Relaxed surfaces of TaMnAl (Imma)

Miller indices refer to the conventional cell with roughly a = 5.0 Å, b = 5.0 Å, c = 7.1 Å. A slab's termination, or an adsorbate's site, needn't be the most stable one. Unless it was free, the lattice is the bulk crystal's, which may come from another functional.

A (101) slab (12 Al, 12 Mn and 12 Ta atoms), relaxed in r2SCAN with the first 12 atoms held:
36
Lattice="4.9213 0 0 0 8.7743 0 0 0 25.7941" pbc="T T F"
Al 1.23 0.797 11.609
Mn 0 2.991 11.609
Mn 2.461 2.991 11.609
Al 3.691 5.185 11.609
Mn 0 7.378 11.609
Mn 2.461 7.378 11.609
Ta 3.691 0.79 13.192
Ta 1.23 5.177 13.192
Al 1.23 2.293 13.689
Al 3.691 6.68 13.689
Ta 3.691 3.796 14.185
Ta 1.23 8.183 14.185
Al 3.691 2.222 7.371
Al 1.23 6.61 7.371
Mn 2.486 0.039 7.498
Mn 4.896 0.039 7.498
Mn 0.025 4.426 7.498
Mn 2.435 4.426 7.498
Ta 1.23 2.192 9.007
Ta 3.691 6.579 9.007
Al 3.691 3.654 9.541
Al 1.23 8.041 9.541
Ta 3.691 0.796 10.04
Ta 1.23 5.183 10.04
Mn 2.484 1.606 15.786
Mn 4.898 1.606 15.786
Al 1.23 3.817 15.771
Mn 0.023 5.993 15.786
Mn 2.437 5.993 15.786
Al 3.691 8.204 15.771
Ta 3.691 3.8 17.244
Ta 1.23 8.187 17.244
Al 3.691 0.853 18.085
Ta 1.23 2.336 18.068
Al 1.23 5.241 18.085
Ta 3.691 6.723 18.068

A (011) slab (12 Al, 12 Mn and 12 Ta atoms), relaxed in r2SCAN with the first 12 atoms held:
36
Lattice="5.1228 0 0 0 8.6582 0 0 0 25.5515" pbc="T T F"
Mn 2.561 0.133 11.499
Al 1.281 2.298 11.499
Al 3.842 2.298 11.499
Mn 0 4.462 11.499
Al 1.281 6.627 11.499
Al 3.842 6.627 11.499
Ta 0 0.133 12.995
Ta 2.561 4.463 12.995
Mn 0 3.064 13.524
Mn 2.561 7.393 13.524
Ta 2.561 1.665 14.052
Ta 0 5.994 14.052
Al 1.263 0.751 7.418
Al 3.86 0.751 7.418
Al 1.299 5.081 7.418
Al 3.824 5.081 7.418
Mn 2.561 2.945 7.626
Mn 0 7.274 7.626
Ta 0 2.914 8.913
Ta 2.561 7.243 8.913
Mn 2.561 1.459 9.48
Mn 0 5.788 9.48
Ta 0 0.136 10.02
Ta 2.561 4.465 10.02
Al 1.293 3.89 15.496
Al 3.83 3.89 15.496
Al 1.269 8.219 15.496
Al 3.854 8.219 15.496
Mn 0 1.723 15.73
Mn 2.561 6.052 15.73
Ta 2.561 1.664 16.971
Ta 0 5.993 16.971
Mn 0 0.076 17.828
Ta 0 3.186 17.817
Mn 2.561 4.406 17.828
Ta 2.561 7.515 17.817

A (211) slab (20 Al, 20 Mn and 20 Ta atoms), relaxed in r2SCAN:
60
Lattice="8.6582 0 0 3.0637 9.5824 0 0 0 25.7233" pbc="T T F"
Mn 8.873 3.742 7.392
Al 2.373 3.031 8.416
Al 6.603 3.031 8.369
Al 8.222 7.784 8.415
Al 3.623 7.899 8.436
Mn 6.041 0.507 8.499
Ta 2.847 0.163 8.585
Ta 4.399 5.028 8.55
Mn 7.438 5.36 8.569
Ta 8.832 1.208 8.971
Ta 10.32 5.861 8.988
Mn 4.481 2.243 9.496
Mn 5.955 7.105 9.491
Ta 8.83 3.685 10.448
Ta 10.326 8.467 10.456
Al 6.631 1.743 10.688
Al 2.303 1.782 10.744
Mn 3.147 4.105 10.674
Al 8.129 6.541 10.702
Al 3.806 6.585 10.733
Mn 4.636 8.913 10.651
Ta 5.958 4.546 10.967
Ta 7.485 9.341 10.968
Mn 8.793 1.011 11.768
Mn 10.317 5.789 11.774
Ta 4.471 2.295 12.579
Ta 5.979 7.089 12.568
Al 2.298 0.34 12.862
Al 6.627 0.34 12.862
Mn 7.4 2.74 12.857
Al 3.83 5.132 12.862
Al 8.159 5.132 12.862
Mn 8.918 7.524 12.868
Ta 3.188 7.969 13.145
Ta 1.68 3.174 13.157
Mn 6 4.475 13.951
Mn 7.525 9.252 13.957
Ta 8.832 0.923 14.757
Ta 10.359 5.717 14.758
Al 3.853 3.678 14.992
Al 8.188 3.723 15.023
Al 5.356 8.481 14.981
Al 9.686 8.52 15.037
Mn 3.023 1.35 15.074
Mn 4.513 6.158 15.05
Ta 5.991 1.796 15.269
Ta 7.488 6.578 15.277
Mn 1.704 3.159 16.233
Mn 3.178 8.021 16.229
Ta 5.997 4.403 16.737
Ta 7.485 9.055 16.754
Ta 1.748 0.518 17.14
Mn 7.213 0.174 17.226
Mn 8.879 4.903 17.156
Ta 3.26 5.235 17.175
Al 4.036 2.365 17.289
Al 8.095 2.48 17.31
Al 5.286 7.233 17.308
Al 9.714 7.232 17.356
Mn 7.444 6.522 18.332

A (010) slab (12 Al, 12 Mn and 12 Ta atoms, net moment 3 μB), relaxed in r2SCAN:
36
Lattice="5.1228 0 0 0 7.1236 0 0 0 29.6639" pbc="T T F"
Mn 0 6.759 7.44
Al 1.283 1.803 8.645
Al 3.84 1.803 8.645
Ta 0 4.447 8.87
Ta 2.561 6.267 8.862
Mn 2.561 3.653 9.765
Mn 0 0.014 9.896
Ta 2.561 0.869 11.145
Ta 0 2.743 11.145
Al 1.282 5.366 11.193
Al 3.841 5.366 11.193
Mn 2.561 3.524 12.306
Mn 0 0.043 12.373
Al 1.28 1.798 13.61
Al 3.843 1.798 13.61
Ta 0 4.433 13.615
Ta 2.561 6.287 13.612
Mn 2.561 3.593 14.804
Mn 0 0.031 14.86
Ta 2.561 0.871 16.049
Ta 0 2.725 16.051
Al 1.282 5.36 16.053
Al 3.841 5.36 16.053
Mn 2.561 3.605 17.291
Mn 0 7.086 17.358
Al 1.28 1.804 18.471
Al 3.843 1.804 18.471
Ta 0 4.431 18.519
Ta 2.561 6.304 18.518
Mn 2.561 3.576 19.768
Mn 0 0.091 19.899
Ta 2.561 0.885 20.794
Ta 0 2.705 20.802
Al 1.279 5.365 21.019
Al 3.844 5.365 21.019
Mn 2.561 3.197 22.224

A (110) slab (12 Al, 12 Mn and 12 Ta atoms), relaxed in r2SCAN with the first 12 atoms held:
36
Lattice="7.1236 0 0 0 7.1037 0 0 0 24.6597" pbc="T T F"
Al 5.343 1.633 10.999
Mn 0 3.409 10.999
Al 1.781 5.185 10.999
Mn 3.562 6.961 10.999
Ta 0.85 0.71 11.886
Ta 4.412 4.262 11.886
Mn 3.562 1.562 12.773
Al 1.781 3.338 12.773
Mn 0 5.114 12.773
Al 5.343 6.89 12.773
Ta 6.273 2.415 13.661
Ta 2.712 5.966 13.661
Al 1.812 1.817 7.393
Mn 3.497 3.543 7.388
Al 5.374 5.369 7.393
Mn 7.058 7.095 7.388
Ta 4.372 0.844 8.49
Ta 0.811 4.396 8.49
Mn 7.078 1.684 9.158
Al 5.327 3.491 9.222
Mn 3.516 5.236 9.158
Al 1.766 7.043 9.222
Ta 2.695 2.545 10.138
Ta 6.257 6.096 10.138
Al 1.739 1.408 14.474
Al 5.3 4.959 14.474
Mn 3.494 3.261 14.651
Mn 7.055 6.813 14.651
Ta 4.422 0.552 15.377
Ta 0.86 4.104 15.377
Mn 0.096 1.514 16.449
Al 5.414 3.198 16.441
Mn 3.658 5.066 16.449
Al 1.852 6.75 16.441
Ta 2.758 2.346 16.799
Ta 6.32 5.898 16.799

A (001) slab (8 Al, 8 Mn and 8 Ta atoms, net moment 2.4 μB), relaxed in r2SCAN with the first 9 atoms held:
24
Lattice="4.9213 0 0 0 5.1228 0 0 0 28.2969" pbc="T T F"
Al 1.23 1.281 11.942
Al 1.23 3.842 11.942
Ta 3.691 0 12.873
Mn 0 2.561 13.723
Mn 2.461 2.561 13.723
Ta 1.23 0 14.574
Al 3.691 1.281 15.504
Al 3.691 3.842 15.504
Ta 1.23 2.561 16.435
Ta 1.275 0 7.976
Al 3.731 1.309 8.35
Al 3.731 3.814 8.35
Ta 1.219 2.561 9.335
Mn 2.372 0 10.086
Mn 4.784 0 10.251
Ta 3.674 2.561 11.048
Mn 0.083 0 17.206
Mn 2.543 0 17.354
Ta 3.698 2.561 18.146
Al 1.18 1.278 19.046
Al 1.18 3.845 19.046
Ta 3.625 0 19.758
Mn 2.585 2.561 20.82
Mn 0.03 2.561 21.005

A (112) slab (20 Al, 20 Mn and 20 Ta atoms), relaxed in r2SCAN with the first 24 atoms held:
60
Lattice="7.1037 0 0 -0.285 10.0562 0 0 0 26.2415" pbc="T T F"
Ta 4.547 0.042 11.249
Mn 1.847 1.271 11.221
Ta 6.251 2.499 11.193
Al 1.776 3.785 11.221
Ta 4.404 5.07 11.249
Mn 1.705 6.299 11.221
Ta 6.109 7.527 11.193
Al 1.633 8.813 11.221
Mn 0.142 0.018 12.478
Al 3.623 2.532 12.478
Mn 0 5.046 12.478
Al 3.481 7.56 12.478
Al 5.47 1.28 13.735
Mn 5.399 3.794 13.735
Ta 2.7 5.022 13.707
Al 5.328 6.308 13.735
Mn 5.257 8.822 13.735
Ta 2.557 10.05 13.707
Ta 0.995 2.565 13.763
Ta 0.852 7.593 13.763
Al 0.214 0.027 14.992
Mn 3.694 2.541 14.992
Al 0.071 5.055 14.992
Mn 3.552 7.569 14.992
Mn 0.47 0.07 7.333
Mn 0.328 5.099 7.333
Al 3.09 2.605 7.455
Al 2.947 7.633 7.455
Al 5.325 1.264 8.504
Mn 5.307 3.773 8.517
Al 5.183 6.292 8.504
Mn 5.165 8.801 8.517
Ta 0.866 2.552 8.88
Ta 2.568 5.018 8.861
Ta 0.723 7.58 8.88
Ta 2.425 10.046 8.861
Mn 3.625 2.542 9.939
Mn 3.482 7.57 9.939
Al 0.04 0.004 9.956
Al -0.103 5.032 9.956
Mn 1.997 1.313 16.238
Ta 6.423 2.509 16.24
Al 1.931 3.821 16.189
Mn 1.854 6.341 16.238
Ta 6.281 7.537 16.24
Al 1.788 8.849 16.189
Ta 4.671 0.06 16.276
Ta 4.528 5.088 16.276
Mn 0.277 0 17.614
Al 3.765 2.563 17.561
Mn 0.134 5.028 17.614
Al 3.622 7.591 17.561
Ta 2.951 0.054 18.488
Ta 1.114 2.474 18.46
Ta 2.809 5.083 18.488
Ta 0.972 7.502 18.46
Mn 5.548 3.834 18.827
Mn 5.405 8.862 18.827
Al 5.63 1.305 18.9
Al 5.488 6.333 18.9

A (013) slab (20 Al, 20 Mn and 20 Ta atoms), relaxed in r2SCAN:
60
Lattice="5.1228 0 0 0 16.3926 0 0 0 25.593" pbc="T T F"
Mn 2.561 13.44 7.336
Mn 0 3.391 8.406
Al 1.26 7.077 8.446
Al 3.863 7.077 8.446
Mn 2.561 11.335 8.437
Al 1.293 15.43 8.446
Al 3.83 15.43 8.446
Ta 2.561 1.668 8.522
Ta 0 9.778 8.499
Ta 0 12.747 8.911
Ta 2.561 4.522 9.057
Mn 0 0.976 9.391
Mn 2.561 9.066 9.444
Ta 0 5.378 10.449
Ta 2.561 13.571 10.367
Mn 2.561 6.911 10.639
Mn 0 15.154 10.64
Al 1.266 2.715 10.716
Al 3.856 2.715 10.716
Al 1.289 10.921 10.657
Al 3.834 10.921 10.657
Ta 2.561 0.131 10.898
Ta 0 8.319 10.887
Mn 2.561 4.63 11.737
Mn 0 12.847 11.675
Ta 0 0.949 12.605
Ta 2.561 9.141 12.554
Mn 2.561 2.422 12.823
Al 1.281 6.526 12.796
Al 3.842 6.526 12.796
Mn 0 10.629 12.77
Al 1.281 14.722 12.796
Al 3.842 14.722 12.796
Ta 0 3.91 13.039
Ta 2.561 12.102 12.988
Mn 2.561 0.203 13.918
Mn 0 8.421 13.856
Ta 2.561 4.732 14.706
Ta 0 12.92 14.695
Al 1.272 2.13 14.936
Al 3.851 2.13 14.936
Al 1.295 10.336 14.877
Al 3.828 10.336 14.877
Mn 0 6.14 14.953
Mn 2.561 14.289 14.952
Ta 2.561 7.673 15.144
Ta 0 15.872 15.226
Mn 0 3.985 16.149
Mn 2.561 12.075 16.202
Ta 0 8.529 16.536
Ta 2.561 0.303 16.681
Ta 2.561 3.272 17.095
Al 1.302 5.974 17.147
Al 3.821 5.974 17.147
Ta 0 11.383 17.071
Al 1.269 14.014 17.147
Al 3.854 14.014 17.147
Mn 0 1.716 17.156
Mn 2.561 9.661 17.186
Mn 0 16.003 18.257

A (121) slab (20 Al, 20 Mn and 20 Ta atoms, net moment 2.9 μB), relaxed in r2SCAN:
60
Lattice="8.7743 0 0 -2.7924 9.6649 0 0 0 25.4888" pbc="T T F"
Al 0.879 7.999 7.468
Mn 4.169 3.546 8.325
Al 0.81 1.366 8.41
Al -0.667 6.197 8.418
Mn 3.077 8.444 8.385
Mn 0.148 3.72 8.473
Mn -1.373 8.553 8.463
Ta 6.535 1.705 8.551
Ta 5.112 6.55 8.577
Ta 3.627 0.823 8.934
Ta 2.2 5.846 8.935
Al 6.57 4.344 9.514
Al 5.219 9.22 9.6
Ta 2.195 3.017 10.384
Ta 0.817 7.871 10.418
Mn 5.754 0.233 10.495
Mn 4.336 5.065 10.457
Mn 1.433 0.172 10.601
Mn 0.028 5.009 10.579
Al 5.025 2.656 10.678
Al 3.654 7.507 10.73
Ta 7.964 2.16 10.877
Ta 6.565 6.992 10.883
Al 3.614 0.795 11.733
Al 2.216 5.632 11.719
Ta 6.577 4.281 12.459
Ta 5.194 9.114 12.503
Mn 1.396 1.432 12.744
Mn 5.783 1.432 12.744
Al 0.697 3.843 12.725
Mn 0 6.265 12.744
Mn 4.387 6.265 12.744
Al -0.697 8.686 12.764
Ta 3.58 3.416 12.985
Ta 2.197 8.249 13.029
Al 7.953 2.069 13.756
Al 6.558 6.898 13.77
Ta 3.603 0.705 14.612
Ta 2.209 5.537 14.605
Al 6.542 0.208 14.811
Al 5.12 5.023 14.759
Mn 1.36 2.692 14.888
Mn -0.028 7.521 14.91
Mn 5.813 2.631 14.993
Mn 4.439 7.464 15.032
Ta -0.817 4.658 15.07
Ta -2.195 9.512 15.105
Al 3.555 3.309 15.889
Al 2.205 8.185 15.975
Ta 7.94 2.041 16.555
Ta 6.575 6.684 16.554
Ta 5.031 1.159 16.938
Ta 3.663 5.979 16.912
Mn 1.373 3.976 17.025
Mn -0.148 8.81 17.016
Al 1.982 1.498 17.078
Mn 5.698 4.086 17.103
Al 0.667 6.332 17.07
Mn 4.605 8.983 17.163
Al -0.879 4.53 18.021

A (103) slab (20 Al, 20 Mn and 20 Ta atoms, net moment 0.8 μB), relaxed in r2SCAN:
60
Lattice="4.9213 0 0 0 16.9392 0 0 0 25.6717" pbc="T T F"
Al 3.718 15.888 7.46
Al 3.749 1.226 8.404
Al 1.276 9.49 8.416
Mn 0.058 5.699 8.476
Mn 2.42 5.676 8.497
Mn 4.861 13.927 8.515
Mn 2.448 13.992 8.471
Ta 1.307 2.668 8.601
Ta 3.79 11.055 8.598
Ta 1.243 16.619 8.865
Ta 3.702 8.231 9.051
Al 3.751 3.604 9.538
Al 1.296 11.975 9.587
Ta 3.694 15.929 10.423
Ta 1.239 7.461 10.474
Mn 2.412 1.685 10.563
Mn 4.859 10.143 10.628
Mn 4.833 1.63 10.684
Al 3.702 5.911 10.7
Al 1.23 14.354 10.676
Mn 2.344 10.07 10.777
Ta 1.24 4.355 10.913
Ta 3.684 12.787 10.962
Al 1.25 16.689 11.738
Al 3.712 8.233 11.838
Ta 3.695 3.603 12.468
Ta 1.227 12.091 12.547
Al 1.233 2.056 12.798
Mn 0 6.3 12.836
Mn 2.461 6.3 12.836
Mn 0 14.77 12.836
Mn 2.461 14.77 12.836
Al 3.688 10.544 12.874
Ta 3.695 0.509 13.125
Ta 1.227 8.997 13.204
Al 1.21 4.367 13.834
Al 3.672 12.85 13.934
Ta 1.237 16.753 14.709
Ta 3.682 8.245 14.759
Mn 2.578 2.53 14.895
Mn 0.062 2.457 15.044
Al 1.219 6.689 14.972
Mn 0.088 10.97 14.987
Al 3.692 15.185 14.995
Mn 2.509 10.915 15.108
Ta 3.682 5.139 15.197
Ta 1.228 13.611 15.249
Al 3.625 0.625 16.085
Al 1.17 8.996 16.134
Ta 1.219 4.369 16.621
Ta 3.678 12.92 16.806
Ta 1.131 1.545 17.073
Ta 3.614 9.932 17.071
Mn 2.501 6.924 17.175
Mn 4.863 6.901 17.196
Mn 2.473 15.547 17.201
Mn 0.061 15.612 17.157
Al 3.645 3.11 17.255
Al 1.173 11.374 17.268
Al 1.204 13.651 18.212

A (301) slab (28 Al, 28 Mn and 28 Ta atoms), relaxed in r2SCAN:
84
Lattice="4.9213 0 0 0 21.9761 0 0 0 26.524" pbc="T T F"
Al 3.691 16.779 7.575
Ta 3.691 0.035 8.199
Al 3.691 2.869 8.213
Mn 0.001 8.093 8.209
Mn 2.459 8.094 8.208
Ta 1.23 10.938 8.188
Al 1.23 13.82 8.227
Mn 0 19.072 8.221
Mn 2.461 19.072 8.221
Ta 1.23 16.516 9.029
Ta 3.691 5.498 9.106
Al 3.691 10.126 9.084
Al 1.23 21.117 9.051
Ta 3.691 14.771 9.446
Ta 1.23 3.784 9.478
Mn 0.055 1.263 9.915
Mn 2.406 1.263 9.915
Al 1.23 6.606 9.879
Mn 2.509 12.234 9.909
Mn 4.873 12.234 9.909
Al 3.691 17.668 9.97
Ta 3.691 20.547 10.541
Ta 1.23 9.551 10.558
Al 3.691 3.219 10.784
Al 1.23 14.203 10.763
Ta 3.691 7.838 10.983
Ta 1.23 18.847 10.966
Mn 0.001 5.256 11.639
Mn 2.46 5.256 11.639
Al 3.691 10.759 11.584
Mn 0.006 16.239 11.626
Mn 2.455 16.239 11.626
Al 1.23 21.742 11.571
Ta 1.23 2.64 12.245
Ta 3.691 13.608 12.228
Al 1.23 7.282 12.419
Al 3.691 18.263 12.448
Ta 3.691 0.952 12.597
Ta 1.23 11.934 12.604
Al 3.691 3.828 13.27
Mn 0 9.316 13.262
Mn 2.461 9.316 13.262
Al 1.23 14.804 13.254
Mn 0 20.304 13.262
Mn 2.461 20.304 13.262
Ta 3.691 6.698 13.92
Ta 1.23 17.679 13.927
Al 1.23 0.368 14.077
Al 3.691 11.35 14.105
Ta 1.23 5.023 14.296
Ta 3.691 15.991 14.279
Mn 2.467 2.392 14.898
Mn 4.915 2.392 14.898
Al 1.23 7.872 14.94
Mn 2.462 13.375 14.885
Mn 4.92 13.375 14.885
Al 3.691 18.866 14.953
Ta 1.23 10.794 15.541
Ta 3.691 21.76 15.558
Al 1.23 15.413 15.74
Al 3.691 4.428 15.761
Ta 3.691 9.081 15.966
Ta 1.23 20.06 15.983
Al 1.23 0.963 16.554
Mn 0.049 6.398 16.615
Mn 2.412 6.398 16.615
Al 3.691 12.025 16.645
Mn 2.515 17.368 16.609
Mn 4.867 17.368 16.609
Ta 3.691 14.848 17.046
Ta 1.23 3.861 17.078
Al 1.23 8.506 17.44
Ta 1.23 13.134 17.418
Ta 3.691 2.115 17.495
Al 3.691 19.49 17.473
Al 3.691 4.811 18.297
Ta 3.691 7.693 18.336
Mn 2.463 10.538 18.316
Mn 4.92 10.538 18.315
Al 1.23 15.763 18.311
Ta 1.23 18.596 18.325
Mn 0 21.536 18.303
Mn 2.461 21.536 18.303
Al 1.23 1.853 18.949
